Relaxed structures: Fm-3m Al(100) on Pnma CaSc2O4(100)

9 cells of Al(100) on 2 of CaSc2O4(100), with [01-3] along [010]; the film is strained by +1.9% and −3.9% in the plane and +1.4% along its normal. The learned potential PET-MAD placed the film on the substrate, for up to three pairs of terminations. DFT then relaxed up to 6 Å on each side of the interface, with the rest of the substrate held and the rest of the film rigid, and the same atoms of each slab alone.

The interface (Al54Ca16O64Sc32), relaxed in r2SCAN+rVV10:
166
Lattice="-6.2789 0 0 -3.1395 -11.1033 0 0 0 44.8" pbc="T T F"
Ca -3.92 -1.827 6.942
Ca -0.78 -1.827 6.942
O -5.492 -3.459 7.081
O -2.353 -3.459 7.081
O -5.492 -0.228 7.645
O -2.353 -0.228 7.645
Sc -7.064 -4.368 8.24
Sc -3.924 -4.368 8.24
Sc -7.064 -9.936 8.348
Sc -3.924 -9.936 8.348
O -7.063 -6.345 8.251
O -3.924 -6.345 8.251
O -8.633 -8.811 8.815
O -5.494 -8.811 8.815
O -3.923 -2.338 9.205
O -0.783 -2.338 9.205
Sc -5.493 -6.789 9.444
Sc -2.353 -6.789 9.444
O -5.491 -4.675 9.698
O -2.352 -4.675 9.698
Sc -5.492 -1.22 9.793
Sc -2.353 -1.22 9.793
O -7.063 -10.841 10.12
O -3.924 -10.841 10.12
O -7.064 -7.482 10.919
O -3.925 -7.482 10.919
Ca -8.635 -9.281 11.286
Ca -5.495 -9.281 11.286
Ca -7.062 -3.928 11.322
Ca -3.923 -3.928 11.322
O -5.494 -1.902 11.709
O -2.355 -1.902 11.709
O -5.494 -5.29 12.483
O -2.355 -5.29 12.483
O -7.064 -10.259 12.9
O -3.924 -10.259 12.9
Sc -7.064 -6.74 12.9
Sc -3.924 -6.74 12.9
Sc -3.924 -1.245 12.987
Sc -0.785 -1.245 12.987
O -5.494 -7.95 13.459
O -2.355 -7.95 13.459
O -7.064 -3.153 13.85
O -3.924 -3.153 13.85
Sc -8.633 -9.858 14.322
Sc -5.494 -9.858 14.322
Sc -5.494 -4.363 14.409
Sc -2.355 -4.363 14.409
O -5.494 -0.845 14.409
O -2.355 -0.845 14.409
O -7.064 -5.813 14.826
O -3.924 -5.813 14.826
O -7.064 -9.188 15.617
O -3.924 -9.188 15.617
Ca -5.494 -7.251 15.957
Ca -2.355 -7.251 15.957
Ca -3.924 -1.7 16.063
Ca -0.785 -1.7 16.063
O -5.494 -3.636 16.404
O -2.355 -3.636 16.404
O -5.494 -0.261 17.194
O -2.355 -0.261 17.194
Sc -7.064 -9.915 17.611
Sc -3.924 -9.915 17.611
O -7.064 -6.396 17.611
O -3.924 -6.396 17.611
Sc -7.064 -4.306 17.698
Sc -3.924 -4.306 17.698
O -8.633 -8.705 18.17
O -5.494 -8.705 18.17
O -3.924 -2.398 18.561
O -0.785 -2.398 18.561
Sc -5.494 -6.797 19.033
Sc -2.355 -6.797 19.033
O -5.494 -4.707 19.12
O -2.355 -4.707 19.12
Sc -5.494 -1.189 19.12
Sc -2.355 -1.189 19.12
O -7.064 -10.842 19.537
O -3.924 -10.842 19.537
O -7.063 -7.46 20.32
O -3.922 -7.462 20.319
Ca -8.636 -9.446 20.649
Ca -5.495 -9.442 20.642
Ca -7.061 -3.764 20.74
Ca -3.922 -3.764 20.739
O -5.495 -1.919 21.103
O -2.356 -1.919 21.103
O -5.488 -5.281 21.904
O -2.348 -5.282 21.902
O -7.074 -10.204 22.306
O -3.933 -10.209 22.302
Sc -7.061 -6.744 22.267
Sc -3.914 -6.743 22.262
Sc -3.933 -1.264 22.551
Sc -0.791 -1.26 22.551
O -5.489 -7.903 22.878
O -2.352 -7.901 22.896
O -7.06 -3.244 23.187
O -3.917 -3.244 23.189
Sc -8.645 -9.91 23.697
Sc -5.514 -9.913 23.676
Sc -5.49 -4.351 23.714
Sc -2.348 -4.36 23.715
O -5.499 -0.775 23.747
O -2.363 -0.775 23.749
O -7.05 -5.794 24.243
O -3.904 -5.796 24.239
O -3.948 -9.215 24.999
O -7.085 -9.125 25.077
Ca -5.446 -7.22 25.127
Ca -2.322 -7.226 25.198
Al -4.122 -9.817 26.699
Al -6.991 -9.402 26.895
Al -2.83 -0.729 27.346
Al -1.147 -2.772 27.637
Al -5.596 -0.519 27.584
Al -2.596 -5.154 27.738
Al -5.135 -4.194 27.673
Al -6.59 -6.675 27.891
Al -3.954 -7.545 27.993
Al -3.364 -9.611 29.646
Al -7.186 -10.789 29.673
Al -3.118 -3.348 29.685
Al -5.52 -2.193 29.699
Al -1.631 -0.922 29.741
Al -5.869 -8.377 29.801
Al -6.96 -4.616 29.755
Al -2.058 -7.104 29.855
Al -4.516 -5.808 29.87
Al -1.153 -2.774 31.749
Al -3.575 -1.518 31.723
Al -6.009 -0.322 31.746
Al -5.311 -10.183 31.753
Al -7.802 -8.98 31.75
Al -3.968 -7.725 31.785
Al -6.4 -6.486 31.787
Al -2.556 -5.21 31.76
Al -4.99 -3.975 31.788
Al -7.257 -10.794 33.739
Al -3.42 -9.56 33.739
Al -5.861 -8.327 33.739
Al -2.024 -7.093 33.739
Al -4.466 -5.859 33.739
Al -6.908 -4.626 33.739
Al -3.071 -3.392 33.739
Al -5.513 -2.158 33.739
Al -1.676 -0.925 33.739
Al -5.34 -10.177 35.771
Al -7.782 -8.943 35.771
Al -3.945 -7.71 35.771
Al -6.386 -6.476 35.771
Al -2.549 -5.242 35.771
Al -4.991 -4.008 35.771
Al -1.154 -2.775 35.771
Al -3.596 -1.541 35.771
Al -6.038 -0.307 35.771
Al -7.256 -10.795 37.821
Al -3.419 -9.562 37.821
Al -5.861 -8.328 37.821
Al -2.024 -7.094 37.821
Al -4.465 -5.861 37.821
Al -6.907 -4.627 37.821
Al -3.07 -3.393 37.821
Al -5.512 -2.159 37.821
Al -1.675 -0.926 37.821

The strained slab of Fm-3m Al(100) alone (Al54), relaxed in r2SCAN+rVV10:
54
Lattice="-6.2789 0 0 -3.1395 -11.1033 0 0 0 24" pbc="T T F"
Al -5.333 -10.163 6.974
Al -7.775 -8.929 6.974
Al -3.938 -7.695 6.974
Al -6.379 -6.462 6.974
Al -2.542 -5.228 6.974
Al -4.984 -3.994 6.974
Al -1.147 -2.76 6.974
Al -3.589 -1.527 6.974
Al -6.031 -0.293 6.974
Al -7.251 -10.779 9.017
Al -3.414 -9.546 9.017
Al -5.856 -8.312 9.017
Al -2.019 -7.078 9.017
Al -4.461 -5.845 9.017
Al -6.903 -4.611 9.017
Al -3.066 -3.377 9.017
Al -5.507 -2.143 9.017
Al -1.67 -0.91 9.017
Al -5.333 -10.163 11.032
Al -7.775 -8.929 11.032
Al -3.938 -7.695 11.032
Al -6.38 -6.462 11.032
Al -2.542 -5.228 11.032
Al -4.984 -3.994 11.032
Al -1.147 -2.76 11.032
Al -3.589 -1.527 11.032
Al -6.031 -0.293 11.032
Al -7.252 -10.78 13.016
Al -3.415 -9.546 13.016
Al -5.856 -8.312 13.016
Al -2.019 -7.078 13.016
Al -4.461 -5.845 13.016
Al -6.903 -4.611 13.016
Al -3.066 -3.377 13.016
Al -5.508 -2.144 13.016
Al -1.671 -0.91 13.016
Al -5.335 -10.162 15.047
Al -7.777 -8.929 15.047
Al -3.94 -7.695 15.047
Al -6.381 -6.461 15.047
Al -2.544 -5.228 15.047
Al -4.986 -3.994 15.047
Al -1.149 -2.76 15.047
Al -3.591 -1.526 15.047
Al -6.033 -0.293 15.047
Al -7.251 -10.781 17.097
Al -3.414 -9.547 17.097
Al -5.856 -8.313 17.097
Al -2.019 -7.08 17.097
Al -4.461 -5.846 17.097
Al -6.902 -4.612 17.097
Al -3.065 -3.378 17.097
Al -5.507 -2.145 17.097
Al -1.67 -0.911 17.097
